Relaxed crystal structures

Tc2Co (Cmcm), relaxed in r2SCAN:
{"group": "Cmcm", "cell": {"a": 3.724, "b": 11.118, "c": 3.8}, "sites": [["Tc", "4c", 0, 0.0832, 0.25], ["Tc", "4c", 0, 0.7502, 0.25], ["Co", "4c", 0, 0.4197, 0.25]]}

CoBe2 (Fd-3m), relaxed in r2SCAN:
{"group": "Fd-3m", "origin": 2, "cell": {"a": 5.851}, "sites": [["Co", "8a", 0.125, 0.125, 0.125], ["Be", "16d", 0.5, 0.5, 0.5]]}

Mn2Co (Cmcm), relaxed in r2SCAN:
{"group": "Cmcm", "cell": {"a": 3.965, "b": 11.91, "c": 3.177}, "sites": [["Mn", "4c", 0, 0.082, 0.25], ["Mn", "4c", 0, 0.7482, 0.25], ["Co", "4c", 0, 0.4168, 0.25]]}

Mn2Rh (Cmcm), relaxed in r2SCAN:
{"group": "Cmcm", "cell": {"a": 3.753, "b": 11.73, "c": 3.8}, "sites": [["Mn", "4c", 0, 0.0772, 0.25], ["Mn", "4c", 0, 0.7536, 0.25], ["Rh", "4c", 0, 0.413, 0.25]]}
